Relaxed structures from a DFT study of the reaction O-H* + O-SiHCl2* → (O)2SiHCl* + HCl (later ligand exchange; following O-H* + SiHCl3 → O-SiHCl2* + HCl; the grafted Si is bonded to one O of the surface) on amorphous SiO2 with 4.1 OH per nm²

They can include metastable forms and reference structures, such as a clean host or a free molecule. Learned potentials proposed many of the starting structures, and made any amorphous part.

A slab (Cl2H12O60Si30), relaxed in r2SCAN+rVV10 with the first 34 atoms held:
104
Lattice="12.0481 0 0 -0.1842 12.0409 0 0 0 25" pbc="T T F"
H 6.495 8.504 6
H 1.397 2.37 6.221
H 5.891 4.253 6.189
H 11.44 11.547 6.235
O 0.269 11.591 6.618
O 0.771 2.226 6.933
O 8.161 3.645 7.092
H 10.633 4.226 7.212
Si 6.606 3.958 7.436
Si 6.571 8.685 7.449
Si 0.771 0.764 7.654
O 7.192 10.182 7.744
H 2.94 4.14 7.884
Si 9.444 3.98 8.027
O 5.941 2.668 8.148
O 7.549 7.546 8.092
O 5.076 8.57 8.086
O 2.237 0.405 8.21
O 6.488 5.182 8.481
O 9.145 0.083 8.704
O 11.695 0.874 8.784
O 9.067 5.368 8.81
O 3.884 10.753 8.875
O 9.703 2.679 8.951
Si 7.654 6.183 8.968
Si 7.948 10.878 9.001
Si 3.326 0.06 9.347
Si 10.2 1.178 9.301
Si 4.285 9.267 9.312
O 8.806 9.659 9.647
O 2.968 8.441 9.835
O 6.863 11.426 10.101
O 5.329 9.28 10.562
O 2.308 11.819 10.685
Si 3.008 4.29 9.333
O 2.988 5.886 9.474
O 4.471 1.166 9.661
Si 5.367 2.516 9.671
O 4.383 3.749 9.987
O 1.803 3.577 10.154
O 7.32 6.419 10.536
Si 2.845 7.024 10.58
O 6.53 2.626 10.813
O 10.352 1.09 10.902
Si 9.206 9.469 11.21
O 1.406 6.807 11.303
O 10.701 9.976 11.473
O 11.73 3.267 11.57
O 4.134 7.029 11.577
Si 1.298 3.305 11.673
O 9.003 7.958 11.714
Si 7.114 11.486 11.704
O 9.049 3.173 11.784
Si 10.455 2.347 11.928
Si 4.959 8.403 11.91
O 7.962 0.86 12.041
Si 7.611 2.434 12.014
Si 7.654 7.087 11.963
Si 2.017 0.282 12.144
O 8.194 10.363 12.097
O 1.954 1.915 12.226
O 0.344 11.775 12.372
O 6.407 8.002 12.488
O 1.699 4.577 12.634
O 5.874 11.307 12.727
Si 1.186 6.12 12.761
O 3.962 9.257 12.845
Si 11.438 10.557 12.787
O 7.936 6.058 13.172
O 0.25 9.298 13.333
O 2.781 11.632 13.267
O 10.724 1.799 13.416
O 11.72 6.133 13.376
O 7.142 2.761 13.529
O 1.969 7.163 13.746
O 10.354 11.186 13.836
Si 3.382 10.285 13.954
Si 1.188 8.468 14.365
Si 5.968 11.272 14.378
Si 10.312 0.642 14.472
H 8.043 10.435 14.539
Si 8.228 6.484 14.724
O 8.764 0.937 14.825
Si 11.205 6.646 14.843
O 9.704 7.188 14.755
O 6.241 0.725 14.943
Si 7.401 1.846 14.876
O 2.291 9.514 14.881
O 7.151 10.262 14.862
O 4.59 10.667 14.936
H 7.046 8.381 15.131
O 7.116 7.44 15.359
O 0.15 7.799 15.428
O 8.311 5.131 15.631
O 11.263 0.649 15.772
Cl 1.405 3.413 15.842
O 11.206 5.393 15.89
H 9.174 4.97 16.03
H 7.506 3.698 16.064
O 7.33 2.748 16.189
H 11.183 1.364 16.41
Si 0.053 4.492 16.891
Cl 10.764 3.238 17.806
H 0.724 5.297 17.913

A slab (Cl2H12O60Si30), relaxed in r2SCAN+rVV10 with the first 34 atoms held:
104
Lattice="12.0481 0 0 -0.1842 12.0409 0 0 0 25" pbc="T T F"
H 6.495 8.504 6
H 1.397 2.37 6.221
H 5.891 4.253 6.189
H 11.44 11.547 6.235
O 0.269 11.591 6.618
O 0.771 2.226 6.933
O 8.161 3.645 7.092
H 10.633 4.226 7.212
Si 6.606 3.958 7.436
Si 6.571 8.685 7.449
Si 0.771 0.764 7.654
O 7.192 10.182 7.744
H 2.94 4.14 7.884
Si 9.444 3.98 8.027
O 5.941 2.668 8.148
O 7.549 7.546 8.092
O 5.076 8.57 8.086
O 2.237 0.405 8.21
O 6.488 5.182 8.481
O 9.145 0.083 8.704
O 11.695 0.874 8.784
O 9.067 5.368 8.81
O 3.884 10.753 8.875
O 9.703 2.679 8.951
Si 7.654 6.183 8.968
Si 7.948 10.878 9.001
Si 3.326 0.06 9.347
Si 10.2 1.178 9.301
Si 4.285 9.267 9.312
O 8.806 9.659 9.647
O 2.968 8.441 9.835
O 6.863 11.426 10.101
O 5.329 9.28 10.562
O 2.308 11.819 10.685
Si 3.021 4.287 9.325
O 3.019 5.884 9.454
O 4.471 1.164 9.66
Si 5.365 2.514 9.665
O 4.39 3.748 9.989
O 1.817 3.557 10.13
O 7.329 6.412 10.539
Si 2.854 7.016 10.56
O 6.535 2.626 10.793
O 10.361 1.1 10.902
O 1.401 6.78 11.246
Si 9.177 9.493 11.222
O 11.756 3.272 11.549
O 10.65 10.039 11.513
O 4.129 7.029 11.574
O 9.059 3.203 11.712
Si 1.325 3.289 11.652
O 9.018 7.968 11.688
Si 7.09 11.507 11.713
Si 10.461 2.381 11.896
Si 4.972 8.389 11.916
O 7.974 0.875 12.027
Si 7.636 2.451 11.968
Si 7.691 7.081 11.96
Si 1.992 0.265 12.138
O 8.128 10.348 12.106
O 1.964 1.899 12.221
O 0.306 11.797 12.362
O 6.411 7.947 12.504
O 1.76 4.558 12.597
Si 1.18 6.083 12.695
O 5.836 11.404 12.739
Si 11.399 10.595 12.828
O 4.011 9.242 12.89
O 8.06 6.054 13.151
O 11.713 6.027 13.284
O 2.712 11.567 13.26
O 10.672 1.875 13.406
O 0.18 9.323 13.382
O 7.19 2.821 13.482
O 1.913 7.146 13.698
O 10.364 11.26 13.902
Si 3.333 10.243 13.971
Si 1.09 8.407 14.362
Si 5.875 11.408 14.395
Si 10.298 0.728 14.478
Cl 4.656 4.908 14.49
Si 8.396 6.52 14.68
O 8.726 0.944 14.818
Si 7.411 1.925 14.836
H 7.649 8.722 14.819
O 6.182 0.877 14.945
Si 11.438 6.197 14.902
O 8.402 8.109 14.863
O 2.244 9.429 14.874
O 7.071 10.45 14.94
O 4.504 10.77 14.941
H 7.958 10.827 14.912
O 9.86 6.024 15.136
O 0.041 7.646 15.359
O 7.318 5.739 15.642
O 0.076 4.994 15.749
O 11.233 0.853 15.787
H 7.649 3.835 15.97
H 0.992 5.099 16.013
Si 5.726 5.804 15.968
O 7.458 2.899 16.113
Cl 5.134 7.748 16.096
H 11.298 1.706 16.221
H 5.48 5.122 17.24

A slab (Cl2H12O60Si30), relaxed in r2SCAN+rVV10 with the first 34 atoms held:
104
Lattice="12.0481 0 0 -0.1842 12.0409 0 0 0 25" pbc="T T F"
H 6.495 8.504 6
H 1.397 2.37 6.221
H 5.891 4.253 6.189
H 11.44 11.547 6.235
O 0.269 11.591 6.618
O 0.771 2.226 6.933
O 8.161 3.645 7.092
H 10.633 4.226 7.212
Si 6.606 3.958 7.436
Si 6.571 8.685 7.449
Si 0.771 0.764 7.654
O 7.192 10.182 7.744
H 2.94 4.14 7.884
Si 9.444 3.98 8.027
O 5.941 2.668 8.148
O 7.549 7.546 8.092
O 5.076 8.57 8.086
O 2.237 0.405 8.21
O 6.488 5.182 8.481
O 9.145 0.083 8.704
O 11.695 0.874 8.784
O 9.067 5.368 8.81
O 3.884 10.753 8.875
O 9.703 2.679 8.951
Si 7.654 6.183 8.968
Si 7.948 10.878 9.001
Si 3.326 0.06 9.347
Si 10.2 1.178 9.301
Si 4.285 9.267 9.312
O 8.806 9.659 9.647
O 2.968 8.441 9.835
O 6.863 11.426 10.101
O 5.329 9.28 10.562
O 2.308 11.819 10.685
Si 3.005 4.288 9.333
O 2.995 5.884 9.459
O 4.476 1.164 9.664
Si 5.37 2.518 9.681
O 4.381 3.748 9.987
O 1.801 3.579 10.164
O 7.305 6.454 10.519
Si 2.855 7.017 10.571
O 10.317 1.069 10.904
O 6.507 2.638 10.866
Si 9.228 9.481 11.201
O 1.418 6.787 11.288
O 10.728 9.978 11.443
O 11.726 3.217 11.577
O 4.153 7.015 11.559
Si 1.295 3.285 11.679
O 9.015 7.974 11.709
Si 7.103 11.458 11.707
O 9.038 3.148 11.813
Si 10.443 2.312 11.944
Si 7.654 7.121 11.938
Si 4.955 8.399 11.907
O 7.892 0.847 12.093
Si 7.598 2.425 12.061
O 8.232 10.385 12.093
Si 2.026 0.27 12.151
O 1.971 1.904 12.233
O 0.345 11.778 12.365
O 6.41 8.023 12.489
O 1.667 4.555 12.65
Si 1.159 6.106 12.741
O 5.867 11.204 12.717
O 3.922 9.222 12.832
Si 11.47 10.531 12.767
O 7.945 6.05 13.092
O 11.676 6.148 13.301
O 0.289 9.272 13.281
O 2.772 11.599 13.277
O 10.697 1.753 13.429
O 7.219 2.746 13.63
O 1.944 7.117 13.752
O 10.398 11.129 13.842
Si 3.35 10.236 13.96
Si 1.156 8.423 14.362
Si 5.956 11.175 14.368
Si 10.335 0.575 14.484
H 7.782 4.246 14.599
H 8.038 10.383 14.585
Si 8.187 6.332 14.688
O 8.775 0.804 14.837
Si 11.214 6.528 14.835
O 6.232 0.645 14.895
Si 7.427 1.715 14.932
O 9.676 6.954 14.873
O 2.262 9.467 14.89
O 7.141 10.181 14.877
O 4.574 10.594 14.933
H 7.108 8.254 15.237
O 8.095 4.836 15.308
O 7.109 7.295 15.375
O 0.075 7.773 15.383
H 0.851 3.16 15.547
O 11.286 0.624 15.778
O 11.445 5.231 15.767
O 7.352 2.513 16.312
H 7.634 3.438 16.358
H 11.142 1.281 16.467
Si 0.33 4.148 16.499
Cl 1.861 5.064 17.456
Cl 11.201 3.166 17.859

A slab (Cl2H12O60Si30), relaxed in r2SCAN+rVV10 with the first 34 atoms held:
104
Lattice="12.0481 0 0 -0.1842 12.0409 0 0 0 25" pbc="T T F"
H 6.495 8.504 6
H 1.397 2.37 6.221
H 5.891 4.253 6.189
H 11.44 11.547 6.236
O 0.269 11.59 6.618
O 0.771 2.226 6.933
O 8.161 3.645 7.092
H 10.634 4.226 7.212
Si 6.606 3.958 7.436
Si 6.571 8.685 7.449
Si 0.771 0.764 7.654
O 7.192 10.182 7.744
H 2.94 4.14 7.884
Si 9.444 3.98 8.027
O 5.941 2.668 8.148
O 7.549 7.546 8.092
O 5.076 8.57 8.086
O 2.237 0.405 8.21
O 6.488 5.182 8.481
O 9.145 0.083 8.704
O 11.695 0.874 8.784
O 9.067 5.368 8.81
O 3.884 10.753 8.875
O 9.703 2.679 8.951
Si 7.654 6.183 8.968
Si 7.948 10.878 9
Si 3.326 0.06 9.346
Si 10.2 1.178 9.301
Si 4.285 9.267 9.312
O 8.806 9.659 9.647
O 2.968 8.441 9.835
O 6.863 11.426 10.101
O 5.329 9.28 10.562
O 2.308 11.819 10.685
Si 3.009 4.29 9.332
O 2.989 5.885 9.473
O 4.471 1.165 9.661
Si 5.367 2.516 9.671
O 4.383 3.749 9.987
O 1.803 3.576 10.153
O 7.32 6.419 10.536
Si 2.845 7.023 10.578
O 6.529 2.625 10.814
O 10.35 1.089 10.902
Si 9.204 9.47 11.21
O 1.405 6.807 11.3
O 10.699 9.976 11.477
O 11.73 3.266 11.567
O 4.134 7.028 11.577
Si 1.298 3.304 11.671
O 9.002 7.958 11.715
Si 7.113 11.486 11.704
O 9.048 3.173 11.781
Si 10.454 2.347 11.927
Si 4.959 8.403 11.91
O 7.96 0.86 12.043
Si 7.611 2.435 12.014
Si 7.653 7.087 11.963
Si 2.016 0.281 12.144
O 8.193 10.364 12.097
O 1.955 1.914 12.226
O 0.341 11.778 12.369
O 6.406 8.001 12.488
O 1.697 4.576 12.631
O 5.871 11.306 12.725
Si 1.184 6.12 12.757
O 3.961 9.256 12.846
Si 11.437 10.56 12.79
O 7.934 6.056 13.172
O 0.251 9.303 13.335
O 2.776 11.628 13.268
O 10.722 1.802 13.415
O 11.716 6.135 13.369
O 7.144 2.763 13.529
O 1.966 7.162 13.743
O 10.356 11.19 13.84
Si 3.38 10.282 13.956
Si 1.186 8.467 14.365
Si 5.966 11.272 14.376
Si 10.313 0.647 14.475
H 8.043 10.439 14.546
Si 8.226 6.483 14.723
O 8.766 0.941 14.83
Si 11.203 6.644 14.837
O 9.702 7.187 14.754
O 6.241 0.725 14.939
Si 7.4 1.847 14.876
O 2.292 9.508 14.885
O 7.149 10.262 14.862
O 4.588 10.668 14.936
H 7.046 8.383 15.128
O 7.115 7.442 15.357
O 0.147 7.796 15.425
O 8.309 5.131 15.63
O 11.266 0.661 15.773
Cl 1.44 3.445 15.849
O 11.206 5.386 15.879
H 9.17 4.973 16.034
H 7.5 3.699 16.064
O 7.322 2.749 16.19
H 11.185 1.377 16.411
Si 0.077 4.518 16.889
Cl 10.817 3.252 17.831
H 0.739 5.355 17.891

A slab (ClH11O60Si30), relaxed in r2SCAN+rVV10 with the first 34 atoms held:
102
Lattice="12.0481 0 0 -0.1842 12.0409 0 0 0 25" pbc="T T F"
H 6.495 8.504 6
H 1.397 2.37 6.221
H 5.891 4.253 6.189
H 11.44 11.547 6.236
O 0.269 11.59 6.618
O 0.771 2.226 6.933
O 8.161 3.645 7.092
H 10.634 4.226 7.212
Si 6.606 3.958 7.436
Si 6.571 8.685 7.449
Si 0.771 0.764 7.654
O 7.192 10.182 7.744
H 2.94 4.14 7.884
Si 9.444 3.98 8.027
O 5.941 2.668 8.148
O 7.549 7.546 8.092
O 5.076 8.57 8.086
O 2.237 0.405 8.21
O 6.488 5.182 8.481
O 9.145 0.083 8.704
O 11.695 0.874 8.784
O 9.067 5.368 8.81
O 3.884 10.753 8.875
O 9.703 2.679 8.951
Si 7.654 6.183 8.968
Si 7.948 10.878 9
Si 3.326 0.06 9.346
Si 10.2 1.178 9.301
Si 4.285 9.267 9.312
O 8.806 9.659 9.647
O 2.968 8.441 9.835
O 6.863 11.426 10.101
O 5.329 9.28 10.562
O 2.308 11.819 10.685
Si 3.012 4.297 9.332
O 3.01 5.893 9.462
O 4.472 1.164 9.66
Si 5.365 2.515 9.67
O 4.383 3.747 9.988
O 1.803 3.602 10.163
O 7.314 6.417 10.534
Si 2.851 7.021 10.576
O 6.528 2.621 10.813
O 10.342 1.088 10.903
Si 9.207 9.47 11.21
O 1.412 6.79 11.289
O 10.697 9.985 11.483
O 11.728 3.264 11.561
O 4.138 7.029 11.577
Si 1.296 3.314 11.678
O 9.001 7.956 11.704
Si 7.111 11.481 11.704
O 9.043 3.172 11.779
Si 10.451 2.349 11.923
Si 4.959 8.404 11.912
Si 7.608 2.433 12.012
Si 7.652 7.087 11.956
Si 2.015 0.286 12.142
O 7.951 0.857 12.06
O 8.194 10.362 12.099
O 1.958 1.92 12.217
O 0.335 11.794 12.369
O 6.408 7.999 12.492
O 1.676 4.577 12.656
O 5.871 11.287 12.722
Si 1.176 6.13 12.759
O 3.962 9.258 12.847
Si 11.435 10.573 12.795
O 7.939 6.047 13.159
O 0.254 9.324 13.34
O 2.774 11.629 13.266
O 10.711 1.812 13.415
O 11.706 6.172 13.351
O 7.139 2.772 13.528
O 1.965 7.178 13.731
O 10.352 11.208 13.846
Si 3.376 10.283 13.956
Si 1.182 8.473 14.369
Si 5.968 11.25 14.373
Si 10.311 0.663 14.482
H 8.03 10.369 14.507
Si 8.271 6.484 14.697
O 9.692 7.289 14.678
Si 11.18 6.679 14.821
O 6.25 0.709 14.924
O 8.772 0.977 14.866
Si 7.386 1.846 14.866
O 2.291 9.513 14.888
O 7.144 10.236 14.864
O 4.585 10.666 14.937
H 7.021 8.288 15.219
O 7.119 7.34 15.401
O 0.141 7.805 15.421
O 8.51 5.119 15.566
O 11.278 0.682 15.773
O 11.115 5.412 15.832
H 7.241 3.717 16.033
H 10.037 3.159 16.119
O 7.265 2.765 16.178
H 11.17 1.367 16.434
Si 9.829 4.582 16.374
Cl 9.584 4.868 18.362

A slab (ClH11O60Si30), relaxed in r2SCAN+rVV10 with the first 34 atoms held:
102
Lattice="12.0481 0 0 -0.1842 12.0409 0 0 0 25" pbc="T T F"
H 6.495 8.504 6
H 1.397 2.37 6.221
H 5.891 4.253 6.189
H 11.44 11.547 6.236
O 0.269 11.59 6.618
O 0.771 2.226 6.933
O 8.161 3.645 7.092
H 10.634 4.226 7.212
Si 6.606 3.958 7.436
Si 6.571 8.685 7.449
Si 0.771 0.764 7.654
O 7.192 10.182 7.744
H 2.94 4.14 7.884
Si 9.444 3.98 8.027
O 5.941 2.668 8.148
O 7.549 7.546 8.092
O 5.076 8.57 8.086
O 2.237 0.405 8.21
O 6.488 5.182 8.481
O 9.145 0.083 8.704
O 11.695 0.874 8.784
O 9.067 5.368 8.81
O 3.884 10.753 8.875
O 9.703 2.679 8.951
Si 7.654 6.183 8.968
Si 7.948 10.878 9
Si 3.326 0.06 9.346
Si 10.2 1.178 9.301
Si 4.285 9.267 9.312
O 8.806 9.659 9.647
O 2.968 8.441 9.835
O 6.863 11.426 10.101
O 5.329 9.28 10.562
O 2.308 11.819 10.685
Si 3.014 4.297 9.332
O 3.011 5.893 9.463
O 4.472 1.164 9.66
Si 5.366 2.515 9.67
O 4.384 3.747 9.987
O 1.806 3.602 10.162
O 7.314 6.417 10.534
Si 2.851 7.022 10.577
O 6.528 2.619 10.815
O 10.346 1.09 10.902
Si 9.204 9.468 11.21
O 1.413 6.792 11.292
O 10.693 9.988 11.483
O 11.728 3.271 11.553
O 4.138 7.03 11.578
Si 1.296 3.317 11.677
O 9.001 7.955 11.705
Si 7.111 11.483 11.703
O 9.044 3.174 11.78
Si 10.454 2.355 11.918
Si 4.961 8.403 11.912
O 7.959 0.856 12.05
Si 7.61 2.43 12.013
Si 7.653 7.083 11.959
Si 2.013 0.289 12.141
O 8.189 10.359 12.101
O 1.954 1.921 12.216
O 0.332 11.796 12.366
O 6.409 7.998 12.493
O 1.676 4.578 12.655
O 5.87 11.298 12.723
Si 1.175 6.13 12.761
O 3.964 9.259 12.847
Si 11.437 10.572 12.792
O 7.941 6.043 13.159
O 0.262 9.324 13.329
O 2.771 11.63 13.265
O 10.723 1.817 13.408
O 11.707 6.179 13.353
O 7.145 2.756 13.532
O 1.968 7.177 13.733
O 10.358 11.2 13.856
Si 3.375 10.285 13.955
Si 1.185 8.473 14.363
H 8.003 10.316 14.413
Si 5.969 11.247 14.373
Si 10.323 0.674 14.471
Si 8.276 6.472 14.7
O 9.69 7.292 14.675
O 8.777 0.948 14.85
Si 11.179 6.684 14.825
O 7.145 10.223 14.846
O 6.258 0.699 14.939
Si 7.4 1.832 14.871
O 2.288 9.517 14.887
O 4.583 10.669 14.938
H 7.017 8.271 15.218
O 7.121 7.325 15.406
O 0.137 7.821 15.418
O 8.526 5.109 15.562
O 11.313 0.873 15.733
O 11.123 5.425 15.839
H 7.285 3.705 16.038
H 10.071 3.141 16.075
O 7.286 2.751 16.181
H 11.313 0.231 16.444
Si 9.851 4.553 16.359
Cl 9.593 4.823 18.351

A slab (ClH11O60Si30), relaxed in r2SCAN+rVV10 with the first 34 atoms held:
102
Lattice="12.0481 0 0 -0.1842 12.0409 0 0 0 25" pbc="T T F"
H 6.495 8.504 6
H 1.397 2.37 6.221
H 5.891 4.253 6.189
H 11.44 11.547 6.236
O 0.269 11.59 6.618
O 0.771 2.226 6.933
O 8.161 3.645 7.092
H 10.634 4.226 7.212
Si 6.606 3.958 7.436
Si 6.571 8.685 7.449
Si 0.771 0.764 7.654
O 7.192 10.182 7.744
H 2.94 4.14 7.884
Si 9.444 3.98 8.027
O 5.941 2.668 8.148
O 7.549 7.546 8.092
O 5.076 8.57 8.086
O 2.237 0.405 8.21
O 6.488 5.182 8.481
O 9.145 0.083 8.704
O 11.695 0.874 8.784
O 9.067 5.368 8.81
O 3.884 10.753 8.875
O 9.703 2.679 8.951
Si 7.654 6.183 8.968
Si 7.948 10.878 9
Si 3.326 0.06 9.346
Si 10.2 1.178 9.301
Si 4.285 9.267 9.312
O 8.806 9.659 9.647
O 2.968 8.441 9.835
O 6.863 11.426 10.101
O 5.329 9.28 10.562
O 2.308 11.819 10.685
Si 3.016 4.3 9.331
O 3.012 5.896 9.463
O 4.47 1.165 9.659
Si 5.363 2.514 9.666
O 4.386 3.749 9.987
O 1.808 3.606 10.161
O 7.326 6.406 10.543
Si 2.847 7.023 10.577
O 6.535 2.614 10.793
O 10.351 1.097 10.902
Si 9.199 9.471 11.214
O 1.405 6.791 11.289
O 11.732 3.285 11.545
O 10.683 9.999 11.497
O 4.131 7.032 11.582
Si 1.299 3.323 11.675
O 8.999 7.956 11.713
Si 7.111 11.491 11.702
O 9.045 3.186 11.751
Si 10.455 2.37 11.909
Si 4.959 8.404 11.913
Si 7.616 2.438 11.99
Si 7.656 7.078 11.968
Si 2.013 0.294 12.14
O 7.965 0.862 12.051
O 8.178 10.357 12.1
O 1.956 1.928 12.214
O 0.331 11.807 12.372
O 6.406 7.988 12.492
O 1.685 4.584 12.655
O 5.867 11.313 12.717
Si 1.18 6.135 12.763
O 3.972 9.266 12.849
Si 11.416 10.602 12.807
O 7.943 6.054 13.194
O 2.777 11.639 13.261
O 10.712 1.849 13.404
O 11.717 6.155 13.379
O 0.235 9.352 13.358
O 7.13 2.793 13.491
O 1.96 7.204 13.72
O 10.329 11.25 13.847
Si 3.385 10.298 13.953
Si 1.183 8.499 14.364
Si 5.97 11.28 14.367
Si 10.302 0.714 14.481
H 8.038 10.407 14.476
Si 8.267 6.525 14.722
O 9.705 7.305 14.689
Si 11.195 6.694 14.834
O 6.247 0.737 14.915
O 8.768 1.058 14.87
Si 7.361 1.897 14.851
O 2.297 9.531 14.883
O 7.158 10.274 14.851
O 4.594 10.683 14.934
H 7.038 8.368 15.183
O 7.133 7.426 15.398
O 0.153 7.827 15.425
O 8.505 5.214 15.695
O 11.286 0.736 15.757
O 11.111 5.467 15.9
H 7.384 3.767 16.015
O 7.134 2.84 16.123
H 11.26 1.509 16.328
Si 9.77 5.11 16.747
Cl 9.958 3.234 17.497
H 9.566 6.026 17.872

A slab (ClH11O60Si30), relaxed in r2SCAN+rVV10 with the first 34 atoms held:
102
Lattice="12.0481 0 0 -0.1842 12.0409 0 0 0 25" pbc="T T F"
H 6.495 8.504 6
H 1.397 2.37 6.221
H 5.891 4.253 6.189
H 11.44 11.547 6.236
O 0.269 11.59 6.618
O 0.771 2.226 6.933
O 8.161 3.645 7.092
H 10.634 4.226 7.212
Si 6.606 3.958 7.436
Si 6.571 8.685 7.449
Si 0.771 0.764 7.654
O 7.192 10.182 7.744
H 2.94 4.14 7.884
Si 9.444 3.98 8.027
O 5.941 2.668 8.148
O 7.549 7.546 8.092
O 5.076 8.57 8.086
O 2.237 0.405 8.21
O 6.488 5.182 8.481
O 9.145 0.083 8.704
O 11.695 0.874 8.784
O 9.067 5.368 8.81
O 3.884 10.753 8.875
O 9.703 2.679 8.951
Si 7.654 6.183 8.968
Si 7.948 10.878 9
Si 3.326 0.06 9.346
Si 10.2 1.178 9.301
Si 4.285 9.267 9.312
O 8.806 9.659 9.647
O 2.968 8.441 9.835
O 6.863 11.426 10.101
O 5.329 9.28 10.562
O 2.308 11.819 10.685
Si 3.012 4.297 9.333
O 3.009 5.893 9.464
O 4.472 1.164 9.66
Si 5.365 2.515 9.67
O 4.383 3.747 9.988
O 1.804 3.6 10.164
O 7.314 6.417 10.534
Si 2.851 7.022 10.577
O 6.527 2.619 10.815
O 10.343 1.087 10.903
Si 9.207 9.469 11.209
O 1.412 6.791 11.292
O 10.698 9.983 11.481
O 11.727 3.265 11.559
O 4.138 7.029 11.577
Si 1.295 3.314 11.678
O 9.001 7.955 11.703
Si 7.112 11.481 11.704
O 9.043 3.172 11.779
Si 10.451 2.349 11.922
Si 4.959 8.404 11.912
Si 7.608 2.432 12.014
Si 7.652 7.086 11.956
Si 2.015 0.286 12.143
O 7.952 0.856 12.061
O 8.194 10.361 12.099
O 1.956 1.92 12.219
O 0.336 11.792 12.369
O 6.408 7.999 12.492
O 1.676 4.577 12.656
O 5.871 11.288 12.722
Si 1.176 6.13 12.761
O 3.963 9.257 12.848
Si 11.435 10.571 12.794
O 7.939 6.047 13.159
O 0.255 9.321 13.339
O 2.775 11.63 13.266
O 10.712 1.811 13.413
O 11.706 6.173 13.354
O 7.143 2.768 13.531
O 1.965 7.178 13.734
O 10.35 11.205 13.842
Si 3.376 10.284 13.957
Si 1.183 8.473 14.369
Si 5.97 11.247 14.372
Si 10.317 0.661 14.48
H 8.026 10.352 14.483
Si 8.271 6.484 14.697
O 9.691 7.291 14.677
Si 11.179 6.682 14.824
O 6.258 0.704 14.926
O 8.78 0.977 14.872
Si 7.394 1.843 14.87
O 2.29 9.514 14.888
O 7.146 10.23 14.859
O 4.586 10.667 14.937
H 7.02 8.286 15.221
O 7.119 7.339 15.402
O 0.14 7.808 15.423
O 8.51 5.12 15.565
O 11.295 0.674 15.763
O 11.113 5.416 15.836
H 7.228 3.712 16.039
H 10.04 3.158 16.108
O 7.273 2.761 16.182
H 11.228 1.387 16.399
Si 9.828 4.58 16.372
Cl 9.58 4.855 18.36
